Relaxed point defects in InN2Ga (P-4m2)

Each is one defect in a periodic cell, named by the atoms that it adds and removes. Nearby atoms may have rearranged, and its site needn't be the most stable one. Unless it was free, the lattice is the bulk crystal's, which may come from another functional.

One interstitial N atom (Ga40In40N81, charge +1, atomic moments summing to 1.5 μB), loosely relaxed in r2SCAN:
161
Lattice="6.6853 6.6853 0 -6.6853 6.6853 0 0 0 23.9182" pbc="T T T"
N 0.015 1.675 1.31
N -3.328 5.013 1.319
N 0.015 5.018 1.317
N 3.358 5.013 1.321
N -3.329 8.355 1.317
N 0.014 8.36 1.313
N 3.359 8.356 1.317
N 0.014 11.703 1.317
In -1.652 1.684 2.634
In -5 5.009 2.639
In -1.656 5.02 2.639
In 1.685 5.009 2.641
In -5.003 8.346 2.634
In -1.656 8.361 2.634
In 1.685 8.353 2.634
In -1.655 11.707 2.641
N -1.656 3.35 3.975
N 1.673 3.332 3.967
N -5 6.68 3.975
N -1.659 6.692 3.973
N 1.685 6.685 3.971
N 5.043 6.699 3.967
N -1.656 10.03 3.97
N 1.687 10.022 3.973
In -3.327 3.342 5.287
In 0.012 3.341 5.296
In -6.667 6.687 5.297
In -3.329 6.685 5.288
In 0.013 6.69 5.287
In 3.368 6.707 5.271
In -3.337 10.006 5.271
In 0.015 10.023 5.287
N -3.33 5.013 6.638
N 0.007 5.018 6.639
N 3.355 5.014 6.579
N -3.339 8.349 6.646
N 0.011 8.356 6.641
N 3.362 8.365 6.645
N 0.016 11.695 6.639
N 0.011 1.672 6.655
Ga 1.712 5.056 7.626
Ga -1.689 11.656 7.626
Ga -1.657 1.664 7.692
Ga 1.678 1.677 7.691
Ga -4.991 4.996 7.671
Ga -1.671 5.03 7.673
Ga -1.665 8.351 7.679
Ga 1.686 8.363 7.677
N 1.738 3.394 8.697
N 4.971 6.633 8.696
N 1.676 6.691 8.741
N -1.652 10.022 8.743
N -1.641 3.347 8.775
N -5.021 6.679 8.774
N -1.668 6.686 8.761
N 1.693 10.026 8.759
Ga 0.075 3.617 9.671
Ga -0.051 13.095 9.669
Ga -3.332 3.344 9.831
Ga -3.332 6.685 9.831
Ga 0.011 6.729 9.807
Ga 3.331 6.671 9.806
Ga -3.308 10.047 9.807
Ga 0.015 9.983 9.808
N -0.443 1.211 10.896
N 0.463 2.129 10.899
N -3.334 5.014 10.894
N 3.351 5.016 10.894
N 0.024 5.097 10.905
N 3.27 8.344 10.882
N -3.249 8.372 10.882
N 0.012 8.356 10.893
N -0.005 11.616 10.905
Ga -5.005 5.014 11.955
Ga -1.663 5.014 11.955
Ga 1.697 5.039 11.979
Ga -1.616 8.355 11.978
Ga 1.638 8.359 11.979
Ga -1.679 11.679 11.979
Ga 4.749 8.293 12.116
Ga -4.73 8.42 12.115
N -1.669 3.323 13.012
N -5.002 6.706 13.011
N -1.663 6.677 13.027
N 1.673 6.694 13.045
N -1.659 10.021 13.042
N 1.677 10.037 13.028
N 1.731 3.397 13.09
N 4.97 6.632 13.091
Ga 0.001 0.005 14.094
Ga 0.013 3.339 14.093
Ga -3.352 3.353 14.113
Ga -3.32 6.674 14.113
Ga 0.002 6.681 14.107
Ga 0.011 10.034 14.106
Ga 3.309 6.659 14.159
Ga -3.294 10.055 14.158
N 0.006 1.672 15.137
N 0.001 5.007 15.146
N 0.006 8.358 15.148
N 0.013 11.708 15.146
N -3.336 5.014 15.153
N 3.349 5.015 15.203
N -3.334 8.353 15.151
N 3.346 8.361 15.153
Ga -1.663 1.675 16.216
Ga -5.01 5.017 16.221
Ga -1.663 5.012 16.221
Ga 1.663 5.005 16.234
Ga -5.01 8.354 16.216
Ga -1.66 8.355 16.221
Ga 1.67 8.36 16.222
Ga -1.651 11.712 16.234
N -1.664 3.343 17.256
N 1.67 3.333 17.263
N -5.007 6.686 17.257
N -1.662 6.684 17.257
N 1.672 6.687 17.258
N 5.029 6.697 17.264
N -1.659 10.029 17.257
N 1.676 10.031 17.258
In -3.336 3.344 18.601
In 0.002 3.34 18.609
In -6.673 6.691 18.609
In -3.335 6.688 18.601
In 0.005 6.688 18.607
In 3.349 6.688 18.598
In -3.336 10.029 18.598
In 0.008 10.028 18.607
N 0.011 1.672 19.931
N -3.332 5.016 19.92
N 0.01 5.015 19.924
N 3.352 5.015 19.919
N -3.331 8.359 19.922
N 0.011 8.358 19.927
N 3.353 8.358 19.922
N 0.01 11.701 19.924
In -1.663 1.671 21.256
In -5.002 5.017 21.253
In -1.663 5.014 21.252
In 1.683 5.017 21.252
In -5.001 8.361 21.256
In -1.662 8.357 21.255
In 1.684 8.36 21.255
In -1.663 11.699 21.251
N -1.663 3.344 22.579
N 1.683 3.348 22.58
N -4.995 6.688 22.578
N -1.654 6.685 22.578
N 1.691 6.687 22.579
N 5.03 6.683 22.579
N -1.664 10.029 22.579
N 1.681 10.032 22.579
In -3.334 3.342 23.906
In 0.009 3.349 23.903
In -6.668 6.688 23.902
In -3.325 6.683 23.905
In 0.018 6.688 23.903
In 3.36 6.683 23.907
In -3.334 10.027 23.907
In 0.009 10.033 23.903

One interstitial N atom (Ga40In40N81, charge +2, atomic moments summing to 0.7 μB), loosely relaxed in r2SCAN:
161
Lattice="6.6853 6.6853 0 -6.6853 6.6853 0 0 0 23.9182" pbc="T T T"
In 3.295 3.343 0.001
In 3.386 6.684 0
N 0.034 1.676 0.719
N -3.346 5.015 1.333
N -0.008 4.994 1.317
N 3.34 5.014 1.334
N 0.002 8.355 1.333
N 3.356 8.36 1.347
N 0.001 11.718 1.315
N -3.354 8.354 1.35
N -0.001 1.651 1.953
In -1.679 5.043 2.673
In 1.669 4.971 2.666
In 5.01 5.055 2.666
In 1.639 8.321 2.681
In -1.635 8.39 2.681
In 1.671 11.67 2.672
In -4.731 8.295 2.945
In 4.735 8.415 2.941
N 1.666 6.647 3.997
N -1.673 6.715 4.001
N 1.67 9.997 4
N -1.669 10.064 3.998
N -1.704 3.445 4.093
N 1.691 3.358 4.065
N -4.981 6.579 4.096
N 4.99 6.667 4.066
In 0 3.353 5.385
In -3.29 6.653 5.416
In 0 6.684 5.353
In 3.298 6.662 5.395
In -3.302 10.05 5.396
In -0.002 10.028 5.352
In 3.289 10.057 5.413
In -0.003 13.359 5.384
N -0.001 1.67 6.686
N -3.343 5.011 6.746
N 0.001 5.025 6.7
N 3.342 5.013 6.725
N -3.337 8.358 6.692
N -0.001 8.356 6.682
N 3.335 8.354 6.691
N -0.002 11.686 6.699
Ga 1.671 1.672 7.75
Ga -1.661 5.011 7.774
Ga 1.663 5.015 7.769
Ga -1.664 8.357 7.756
Ga 1.663 8.356 7.756
Ga 5.013 8.355 7.75
Ga -1.665 11.698 7.769
Ga 1.66 11.701 7.774
N -1.668 3.334 8.804
N 1.668 3.339 8.802
N -5.02 6.692 8.804
N -1.668 6.689 8.806
N 1.668 6.689 8.806
N 5.016 6.688 8.802
N -1.67 10.024 8.806
N 1.667 10.024 8.806
Ga -0.002 0.005 9.869
Ga 0 3.337 9.869
Ga 3.341 3.341 9.862
Ga -3.344 6.688 9.861
Ga 0 6.688 9.87
Ga 3.342 6.687 9.862
Ga -0.001 10.026 9.87
Ga 3.342 10.026 9.861
N -0.001 1.671 10.921
N -3.344 5.014 10.906
N -0.001 5.012 10.912
N 3.342 5.014 10.908
N -3.344 8.357 10.912
N -0.001 8.357 10.919
N 3.342 8.357 10.912
N -0.001 11.701 10.912
Ga -5.013 5.015 11.966
Ga -1.674 5.014 11.966
Ga 1.672 5.014 11.967
Ga 5.011 5.015 11.967
Ga -5.013 8.357 11.971
Ga -1.674 8.357 11.97
Ga 1.673 8.357 11.97
Ga 5.011 8.357 11.971
N -1.674 3.344 13.02
N 1.672 3.344 13.019
N -5.013 6.684 13.02
N -1.674 6.685 13.019
N 1.672 6.684 13.019
N 5.011 6.685 13.02
N -1.674 10.03 13.018
N 1.672 10.03 13.019
Ga -3.344 3.345 14.074
Ga -0.001 3.345 14.07
Ga 3.342 3.344 14.074
Ga -3.343 6.685 14.074
Ga -0.001 6.684 14.069
Ga 3.342 6.685 14.074
Ga 6.685 6.684 14.07
Ga -0.001 10.03 14.07
N -0.001 1.672 15.119
N -3.344 5.015 15.132
N -0.001 5.014 15.126
N 3.342 5.015 15.131
N -3.345 8.357 15.128
N -0.001 8.357 15.12
N 3.343 8.357 15.128
N -0.001 11.7 15.126
Ga -1.666 1.671 16.172
Ga 1.665 1.673 16.172
Ga -1.67 5.016 16.177
Ga 1.668 5.015 16.177
Ga -1.669 8.358 16.17
Ga 1.667 8.357 16.171
Ga -1.67 11.7 16.177
Ga 1.668 11.7 16.178
N -1.663 3.341 17.225
N 1.666 3.343 17.229
N -5.024 6.69 17.226
N -1.667 6.689 17.225
N 1.664 6.689 17.226
N 5.018 6.688 17.228
N -1.667 10.027 17.226
N 1.665 10.026 17.226
In -3.347 6.702 18.535
In 3.341 6.695 18.54
In -3.342 10.02 18.541
In 3.345 10.015 18.535
In 0 3.349 18.562
In -0.001 6.699 18.558
In -0.001 10.017 18.557
In -0.002 13.365 18.561
N -3.342 5.016 19.84
N -0.002 1.672 19.896
N 0.002 5.025 19.898
N 3.343 5.016 19.86
N -3.326 8.36 19.892
N -0.001 8.358 19.914
N 3.324 8.357 19.891
N -0.003 11.69 19.899
In -1.704 5.073 21.165
In 1.696 5.059 21.182
In -5.004 8.357 21.191
In -1.672 8.361 21.235
In 1.67 8.355 21.234
In 5.002 8.358 21.191
In 1.703 11.642 21.164
In -1.696 11.656 21.183
N -1.783 3.377 22.488
N 1.688 3.365 22.512
N -4.905 6.652 22.486
N 4.997 6.667 22.515
N -1.639 6.686 22.585
N 1.711 6.686 22.587
N -1.713 10.029 22.589
N 1.637 10.03 22.584
In -0.061 3.624 23.631
In 0.061 13.089 23.632
In -3.314 6.685 23.914
In 0.037 6.718 23.905
In -0.037 9.994 23.906
In 3.309 10.032 23.914

One interstitial Ga atom (Ga41In40N80, charge +3), loosely relaxed in r2SCAN:
161
Lattice="6.6853 6.6853 0 -6.6853 6.6853 0 0 0 23.9182" pbc="T T T"
Ga 1.67 1.673 -0.002
In -0.226 3.567 -0.001
In 0.045 6.729 0.001
In 3.297 6.73 0.001
In 0.044 9.982 0.001
In 3.296 9.984 0.001
N 0.111 1.671 1.196
N -3.456 8.357 1.196
N -3.325 4.94 1.383
N -0.017 5.088 1.384
N 3.36 5.089 1.383
N -0.018 8.356 1.355
N 3.357 8.357 1.355
N -0.017 11.625 1.382
In -1.657 1.673 2.679
In 1.671 5.027 2.709
In -1.689 8.356 2.68
In 1.669 8.354 2.715
In 1.671 11.684 2.708
In -1.671 5.015 2.759
In 5.015 5.015 2.759
In 1.67 1.671 2.854
N -1.645 3.318 4.003
N 1.671 3.376 4.035
N -5.015 6.651 4.033
N -1.699 6.711 4.004
N 1.67 6.687 4.015
N 5.04 6.712 4.003
N -1.699 10.002 4.003
N 1.67 10.023 4.014
In -0.007 3.347 5.393
In -3.338 6.681 5.392
In -0.005 6.695 5.359
In 3.346 6.695 5.358
In 6.678 6.68 5.393
In -3.337 10.032 5.393
In -0.006 10.017 5.358
In 3.346 10.018 5.358
N 0.003 1.671 6.684
N -3.339 5.001 6.673
N -0.005 5.027 6.673
N 3.346 5.027 6.673
N -3.347 8.356 6.684
N -0.004 8.357 6.675
N 3.345 8.356 6.675
N -0.005 11.685 6.672
Ga -1.672 5.014 7.748
Ga 1.67 5.021 7.742
Ga 5.013 5.014 7.748
Ga -1.67 8.357 7.749
Ga 1.671 8.356 7.742
Ga 5.011 8.356 7.749
Ga 1.67 11.692 7.742
Ga 1.67 1.671 7.755
N -1.672 3.343 8.784
N 1.671 3.348 8.78
N -5.015 6.68 8.78
N -1.673 6.685 8.784
N 1.67 6.687 8.782
N 5.014 6.685 8.783
N -1.673 10.028 8.784
N 1.671 10.026 8.781
Ga -0.001 3.344 9.852
Ga 3.341 3.345 9.852
Ga -3.344 6.684 9.852
Ga 0 6.685 9.852
Ga 3.341 6.685 9.852
Ga 6.685 6.684 9.851
Ga 0 10.028 9.852
Ga 3.341 10.028 9.852
N 0.001 1.671 10.899
N -3.344 5.014 10.901
N 0 5.014 10.901
N 3.341 5.014 10.901
N -3.345 8.357 10.899
N -0.001 8.357 10.9
N 3.341 8.357 10.9
N -0.001 11.7 10.901
Ga -1.673 1.672 11.958
Ga 1.67 1.672 11.96
Ga -5.015 5.014 11.961
Ga -1.672 5.014 11.96
Ga 1.67 5.014 11.961
Ga 5.013 5.014 11.96
Ga -1.672 8.357 11.958
Ga 1.67 8.357 11.96
N -1.673 3.342 13.018
N 1.67 3.341 13.02
N -5.015 6.687 13.02
N -1.672 6.687 13.018
N 1.67 6.686 13.019
N 5.013 6.686 13.018
N -1.672 10.028 13.017
N 1.67 10.028 13.019
Ga -0.003 3.343 14.067
Ga 3.343 3.343 14.068
Ga -3.342 6.686 14.067
Ga -0.001 6.687 14.067
Ga 3.342 6.687 14.067
Ga 6.683 6.686 14.067
Ga -0.001 10.028 14.067
Ga 3.342 10.028 14.067
N -0.007 1.672 15.138
N -3.343 5.015 15.135
N -0.001 5.014 15.134
N 3.342 5.014 15.134
N -3.338 8.357 15.138
N 0.001 8.357 15.137
N 3.34 8.357 15.137
N -0.001 11.701 15.135
Ga 1.671 1.672 16.163
Ga -1.672 5.015 16.17
Ga 1.671 5.017 16.169
Ga 5.013 5.015 16.17
Ga -1.665 8.358 16.176
Ga 1.67 8.357 16.176
Ga 5.006 8.358 16.176
Ga 1.67 11.698 16.169
N -1.686 3.348 17.244
N 1.67 3.34 17.233
N -5.015 6.69 17.233
N -1.659 6.682 17.244
N 1.67 6.683 17.242
N 5 6.682 17.244
N -1.659 10.033 17.245
N 1.67 10.031 17.242
In -0.005 3.35 18.523
In 3.346 3.35 18.523
In -3.34 6.681 18.524
In 6.68 6.68 18.524
In 0.009 6.682 18.558
In 3.332 6.682 18.558
In 0.009 10.033 18.558
In 3.331 10.034 18.558
N -0.037 1.673 19.883
N -3.37 5.043 19.914
N 0.024 4.988 19.914
N 3.315 4.988 19.914
N -3.306 8.358 19.883
N 0.004 8.358 19.903
N 3.338 8.358 19.902
N 0.025 11.728 19.915
In 1.671 1.672 21.059
In -5.015 5.029 21.235
In -1.674 5.014 21.157
In 1.67 5.001 21.235
In 5.012 5.014 21.157
In -1.656 8.356 21.207
In 1.671 8.357 21.204
In 4.997 8.357 21.207
N -1.752 3.359 22.536
N -1.592 6.669 22.536
N 4.934 6.67 22.536
N -1.594 10.044 22.536
N 1.671 6.668 22.565
N 1.67 10.047 22.565
N 1.669 3.233 22.722
N -5.014 6.797 22.722
In 3.565 3.566 23.916
In -3.118 6.463 23.916
In 6.461 6.461 23.915

One interstitial Ga atom (Ga41In40N80, charge +1), loosely relaxed in r2SCAN:
161
Lattice="6.6853 6.6853 0 -6.6853 6.6853 0 0 0 23.9182" pbc="T T T"
Ga 1.67 1.672 0.001
In -0.225 3.562 0
In 3.563 3.563 0
In -3.121 6.467 -0.001
In 6.463 6.464 0
In 0.044 6.729 0.001
In 3.298 6.728 0.001
In 0.044 9.985 0
In 3.297 9.985 0
N 0.113 1.671 1.207
N -3.459 8.357 1.207
N -3.324 4.938 1.388
N -0.017 5.09 1.389
N 3.36 5.09 1.39
N -0.021 8.357 1.36
N 3.36 8.356 1.359
N -0.017 11.623 1.389
In -1.65 1.671 2.672
In 1.671 5.028 2.703
In -1.697 8.356 2.673
In 1.67 8.356 2.704
In 1.672 11.685 2.702
In -1.671 5.014 2.753
In 5.014 5.014 2.753
In 1.67 1.67 2.851
N -1.646 3.317 4.016
N 1.671 3.377 4.048
N -5.015 6.649 4.048
N -1.698 6.71 4.017
N 1.67 6.689 4.025
N 5.039 6.71 4.017
N -1.698 10.002 4.017
N 1.671 10.024 4.025
In -0.007 3.348 5.387
In 3.348 3.347 5.388
In -3.337 6.68 5.388
In -0.004 6.695 5.352
In 3.345 6.696 5.352
In 6.678 6.68 5.388
In -0.005 10.018 5.351
In 3.346 10.017 5.351
N 0.004 1.671 6.697
N -3.339 5 6.686
N -0.005 5.027 6.686
N 3.346 5.028 6.686
N -3.348 8.356 6.698
N -0.004 8.357 6.688
N 3.345 8.357 6.688
N -0.005 11.685 6.687
Ga -1.672 5.014 7.746
Ga 1.67 5.022 7.74
Ga 5.013 5.014 7.747
Ga -1.67 8.357 7.747
Ga 1.671 8.356 7.739
Ga 5.012 8.357 7.747
Ga 1.671 11.691 7.74
Ga 1.671 1.671 7.754
N -1.671 3.343 8.794
N 1.671 3.349 8.791
N -5.015 6.68 8.791
N -1.673 6.685 8.794
N 1.67 6.688 8.792
N 5.014 6.685 8.794
N -1.673 10.028 8.794
N 1.671 10.026 8.792
Ga 0 3.345 9.851
Ga 3.341 3.345 9.851
Ga -3.344 6.684 9.851
Ga 0 6.686 9.851
Ga 3.341 6.686 9.851
Ga 6.685 6.684 9.851
Ga 0 10.028 9.851
Ga 3.341 10.028 9.851
N 0.001 1.672 10.903
N -3.344 5.014 10.904
N -0.001 5.015 10.904
N 3.341 5.015 10.905
N -3.345 8.357 10.903
N -0.001 8.357 10.903
N 3.341 8.357 10.903
N -0.001 11.699 10.905
Ga -1.673 1.672 11.958
Ga 1.67 1.672 11.958
Ga -5.015 5.014 11.959
Ga -1.672 5.014 11.958
Ga 1.67 5.015 11.959
Ga 5.013 5.015 11.958
Ga -1.672 8.357 11.957
Ga 1.67 8.357 11.958
N -1.673 3.343 13.013
N 1.67 3.342 13.014
N -5.015 6.687 13.014
N -1.672 6.686 13.013
N 1.67 6.686 13.014
N 5.013 6.686 13.013
N -1.672 10.028 13.013
N 1.67 10.029 13.015
Ga -3.344 3.343 14.066
Ga -0.002 3.343 14.066
Ga 3.343 3.343 14.066
Ga -3.342 6.686 14.066
Ga -0.001 6.687 14.066
Ga 3.342 6.687 14.066
Ga 6.683 6.686 14.066
Ga -0.001 10.028 14.066
N -0.006 1.672 15.126
N -3.343 5.015 15.124
N -0.001 5.014 15.124
N 3.342 5.014 15.123
N -3.339 8.357 15.126
N 0.001 8.357 15.125
N 3.339 8.357 15.125
N -0.001 11.701 15.124
Ga 1.671 1.672 16.163
Ga -1.672 5.015 16.17
Ga 1.671 5.016 16.169
Ga 5.013 5.015 16.17
Ga -1.665 8.358 16.176
Ga 1.67 8.358 16.177
Ga 5.006 8.357 16.176
Ga 1.67 11.698 16.169
N -1.686 3.347 17.231
N 1.67 3.339 17.221
N -5.015 6.69 17.22
N -1.66 6.682 17.231
N 1.67 6.683 17.228
N 5 6.682 17.231
N -1.659 10.033 17.231
N 1.67 10.032 17.229
In -0.006 3.349 18.53
In 3.346 3.35 18.529
In -3.339 6.68 18.529
In 6.679 6.679 18.53
In 0.009 6.682 18.564
In 3.332 6.681 18.563
In 0.009 10.033 18.564
In 3.331 10.033 18.564
N -0.035 1.672 19.873
N -3.37 5.041 19.903
N 0.024 4.989 19.903
N 3.315 4.989 19.903
N -3.309 8.358 19.873
N 0.004 8.358 19.893
N 3.338 8.357 19.893
N 0.024 11.726 19.903
In 1.671 1.672 21.073
In -5.015 5.036 21.246
In -1.673 5.015 21.165
In 1.67 4.992 21.245
In 5.012 5.014 21.166
In -1.657 8.357 21.214
In 1.671 8.357 21.214
In 4.998 8.357 21.214
N -1.752 3.359 22.53
N -1.593 6.67 22.531
N 4.935 6.669 22.531
N -1.594 10.044 22.531
N 1.671 6.668 22.56
N 1.671 10.047 22.56
N 1.669 3.235 22.717
N -5.015 6.794 22.717

One interstitial Ga atom (Ga41In40N80, charge +2, atomic moments summing to 0.7 μB), loosely relaxed in r2SCAN:
161
Lattice="6.6853 6.6853 0 -6.6853 6.6853 0 0 0 23.9182" pbc="T T T"
In -0.224 3.564 -0.002
In 3.563 3.562 -0.001
In -3.12 6.465 -0.002
In 6.463 6.465 -0.001
In 0.044 6.728 0
In 3.297 6.727 0.001
In 0.045 9.985 0.001
In 3.298 9.984 0
N 0.115 1.672 1.201
N -3.459 8.356 1.2
N -3.325 4.939 1.386
N -0.018 5.089 1.387
N 3.359 5.087 1.387
N -0.02 8.356 1.358
N 3.361 8.356 1.357
N -0.017 11.625 1.386
In -1.65 1.671 2.676
In 1.671 5.027 2.707
In -1.695 8.356 2.676
In 1.671 8.355 2.708
In 1.672 11.684 2.706
In -1.672 5.014 2.756
In 5.014 5.014 2.756
In 1.671 1.671 2.851
N -1.646 3.317 4.011
N 1.67 3.376 4.042
N -5.015 6.65 4.041
N -1.699 6.711 4.012
N 1.67 6.688 4.021
N 5.039 6.71 4.012
N -1.699 10.002 4.012
N 1.671 10.023 4.02
In -0.007 3.347 5.391
In 3.347 3.347 5.391
In -3.338 6.681 5.391
In -0.005 6.694 5.357
In 3.345 6.694 5.357
In 6.679 6.681 5.391
In -0.004 10.018 5.356
In 3.346 10.018 5.356
N 0.003 1.671 6.693
N -3.339 5.001 6.682
N -0.006 5.026 6.682
N 3.346 5.026 6.683
N -3.347 8.356 6.694
N -0.004 8.356 6.684
N 3.345 8.356 6.684
N -0.005 11.686 6.682
Ga 1.67 5.022 7.743
Ga 1.671 8.357 7.742
Ga 1.67 11.692 7.743
Ga 1.67 1.671 7.757
Ga -1.672 5.014 7.75
Ga 5.013 5.014 7.751
Ga -1.67 8.356 7.751
Ga 5.011 8.357 7.751
N -1.672 3.343 8.791
N 1.67 3.348 8.787
N -5.015 6.68 8.787
N -1.673 6.685 8.791
N 1.67 6.688 8.789
N 5.014 6.685 8.791
N -1.673 10.028 8.791
N 1.67 10.026 8.788
Ga -0.001 3.344 9.853
Ga 3.341 3.345 9.853
Ga -3.345 6.684 9.853
Ga 0 6.685 9.853
Ga 3.341 6.686 9.853
Ga 6.685 6.684 9.853
Ga 0 10.028 9.853
Ga 3.341 10.028 9.853
N 0.001 1.672 10.902
N -3.345 5.014 10.904
N -0.001 5.015 10.904
N 3.341 5.014 10.904
N -3.346 8.357 10.902
N -0.002 8.357 10.902
N 3.341 8.357 10.902
N -0.001 11.7 10.904
Ga -1.673 1.672 11.958
Ga 1.67 1.672 11.959
Ga -5.015 5.014 11.96
Ga -1.673 5.015 11.959
Ga 1.67 5.015 11.96
Ga 5.013 5.015 11.959
Ga -1.673 8.357 11.958
Ga 1.67 8.357 11.959
N -1.673 3.343 13.015
N 1.67 3.342 13.016
N -5.015 6.688 13.016
N -1.672 6.687 13.014
N 1.67 6.686 13.016
N 5.012 6.686 13.015
N -1.672 10.028 13.014
N 1.67 10.029 13.016
Ga -0.003 0.002 14.065
Ga -3.344 3.343 14.066
Ga -0.003 3.343 14.065
Ga 3.343 3.343 14.065
Ga -3.342 6.687 14.065
Ga -0.001 6.687 14.065
Ga 3.342 6.687 14.065
Ga -0.001 10.028 14.066
N -0.007 1.672 15.131
N -3.343 5.016 15.127
N -0.001 5.014 15.127
N 3.342 5.014 15.127
N -3.338 8.357 15.131
N 0.002 8.357 15.129
N 3.339 8.357 15.129
N -0.001 11.701 15.127
Ga 1.67 1.672 16.161
Ga -1.672 5.015 16.167
Ga 1.671 5.016 16.166
Ga 5.013 5.015 16.167
Ga -1.664 8.358 16.174
Ga 1.67 8.358 16.175
Ga 5.005 8.358 16.174
Ga 1.67 11.699 16.167
N -1.686 3.348 17.235
N 1.67 3.34 17.225
N -5.015 6.69 17.224
N -1.66 6.682 17.235
N 1.67 6.683 17.233
N 5 6.682 17.235
N -1.659 10.034 17.235
N 1.67 10.033 17.233
In -0.006 3.348 18.527
In 3.346 3.349 18.526
In -3.339 6.682 18.527
In 6.68 6.681 18.527
In 0.008 6.683 18.56
In 3.332 6.683 18.56
In 0.009 10.032 18.56
In 3.331 10.033 18.56
N -0.036 1.672 19.878
N -3.369 5.042 19.907
N 0.025 4.989 19.906
N 3.316 4.989 19.907
N -3.308 8.358 19.878
N 0.004 8.358 19.897
N 3.338 8.358 19.897
N 0.025 11.726 19.907
In 1.671 1.672 21.066
In -5.015 5.035 21.241
In -1.672 5.015 21.162
In 1.67 4.994 21.24
In 5.013 5.014 21.162
In -1.657 8.357 21.211
In 1.671 8.357 21.21
In 4.998 8.357 21.211
N -1.751 3.359 22.532
N -1.593 6.67 22.533
N 4.935 6.669 22.533
N -1.593 10.044 22.534
N 1.671 6.666 22.562
N 1.672 10.048 22.562
N 1.67 3.232 22.719
N -5.014 6.796 22.719
Ga 1.671 1.671 23.915

One interstitial In atom (Ga40In41N80, charge +1), loosely relaxed in r2SCAN:
161
Lattice="6.6853 6.6853 0 -6.6853 6.6853 0 0 0 23.9182" pbc="T T T"
In 1.67 1.674 -0.001
In -0.263 3.6 -0.001
In 3.601 3.6 0
In -3.088 6.432 0
In 6.428 6.429 0.001
In 0.057 6.741 0.001
In 3.284 6.74 0
In 0.057 9.972 0
In 3.284 9.973 0.001
N -0.007 1.668 1.307
N -3.338 8.354 1.306
N -3.32 4.918 1.4
N -0.023 5.11 1.401
N 3.365 5.11 1.402
N -0.001 8.357 1.371
N 3.339 8.356 1.371
N -0.021 11.603 1.4
In 1.671 5.028 2.713
In -1.649 8.358 2.721
In 1.668 8.352 2.723
In 4.988 8.358 2.72
In 1.672 11.679 2.713
In -1.672 5.016 2.774
In 5.016 5.015 2.773
In -5.016 8.352 2.901
N -1.66 3.328 4.048
N -1.686 6.703 4.05
N 1.67 6.685 4.042
N 5.026 6.702 4.049
N -1.685 10.013 4.049
N 1.671 10.021 4.041
N 1.671 3.388 4.073
N -5.015 6.632 4.074
In -0.012 3.349 5.405
In -3.333 6.677 5.407
In 0.002 6.69 5.378
In 3.338 6.69 5.379
In 6.673 6.677 5.406
In -3.333 10.035 5.406
In 0.002 10.022 5.378
In 3.339 10.022 5.378
N 0.003 1.671 6.711
N -3.342 5.002 6.709
N -0.003 5.023 6.709
N 3.343 5.024 6.709
N -3.347 8.356 6.712
N -0.001 8.356 6.705
N 3.342 8.356 6.705
N -0.003 11.688 6.709
Ga 1.67 1.671 7.765
Ga -1.672 5.014 7.762
Ga 1.67 5.019 7.76
Ga 5.013 5.013 7.762
Ga -1.669 8.356 7.759
Ga 1.671 8.356 7.756
Ga 5.01 8.356 7.759
Ga 1.67 11.694 7.76
N -1.672 3.341 8.804
N 1.67 3.345 8.804
N -5.015 6.682 8.804
N -1.673 6.686 8.804
N 1.67 6.687 8.805
N 5.014 6.686 8.804
N -1.673 10.027 8.804
N 1.671 10.025 8.805
Ga -0.001 0 9.858
Ga -0.001 3.343 9.859
Ga 3.342 3.343 9.859
Ga -3.344 6.685 9.859
Ga -0.001 6.686 9.859
Ga 3.342 6.686 9.859
Ga -0.001 10.027 9.858
Ga 3.342 10.027 9.859
N 0 1.671 10.908
N -3.344 5.014 10.907
N -0.001 5.014 10.907
N 3.342 5.014 10.908
N -3.344 8.357 10.908
N -0.002 8.357 10.908
N 3.342 8.357 10.908
N -0.001 11.699 10.907
Ga -1.672 1.672 11.959
Ga 1.67 1.672 11.958
Ga -5.015 5.014 11.958
Ga -1.672 5.014 11.958
Ga 1.67 5.014 11.958
Ga 5.013 5.015 11.958
Ga -1.672 8.357 11.959
Ga 1.67 8.357 11.958
N -1.672 3.343 13.01
N 1.671 3.343 13.009
N -5.015 6.686 13.01
N -1.672 6.686 13.01
N 1.671 6.685 13.009
N 5.013 6.686 13.01
N -1.672 10.029 13.009
N 1.67 10.029 13.009
Ga -0.001 0.001 14.058
Ga -3.344 3.343 14.058
Ga -0.001 3.343 14.058
Ga 3.342 3.343 14.058
Ga -3.343 6.686 14.058
Ga 0 6.686 14.058
Ga 3.341 6.686 14.058
Ga 0 10.029 14.058
N -0.003 1.673 15.114
N -3.345 5.015 15.113
N 0 5.014 15.113
N 3.341 5.015 15.113
N -3.341 8.358 15.114
N 0.001 8.358 15.112
N 3.339 8.358 15.112
N 0 11.701 15.113
Ga 1.671 1.673 16.152
Ga -1.672 5.015 16.154
Ga 1.671 5.017 16.157
Ga 5.013 5.015 16.154
Ga -1.667 8.358 16.156
Ga 1.67 8.358 16.16
Ga 5.008 8.358 16.156
Ga 1.67 11.698 16.157
N -1.682 3.345 17.208
N 1.671 3.341 17.207
N -5.015 6.69 17.206
N -1.662 6.685 17.207
N 1.67 6.686 17.211
N 5.003 6.685 17.208
N -1.662 10.031 17.208
N 1.67 10.03 17.211
In -0.008 3.354 18.513
In 3.349 3.355 18.512
In -3.336 6.677 18.512
In 0.004 6.692 18.537
In 3.337 6.69 18.537
In 6.677 6.676 18.513
In 0.004 10.025 18.537
In 3.336 10.026 18.537
N -0.049 1.672 19.848
N -3.295 8.358 19.847
N -3.36 5.028 19.869
N 0.015 5.005 19.87
N 3.325 5.004 19.87
N 0.003 8.359 19.878
N 3.34 8.358 19.877
N 0.015 11.712 19.87
In 1.671 1.674 21.023
In -1.673 5.016 21.145
In 5.012 5.013 21.145
In 1.67 5.042 21.197
In -1.655 8.357 21.205
In 1.671 8.36 21.194
In 4.997 8.355 21.206
In 1.67 11.676 21.197
N -1.772 3.365 22.518
N -1.574 6.664 22.521
N 1.67 6.691 22.549
N 4.916 6.661 22.521
N -1.574 10.05 22.52
N 1.671 10.028 22.549
N 1.67 3.36 22.62
N -5.013 6.672 22.621
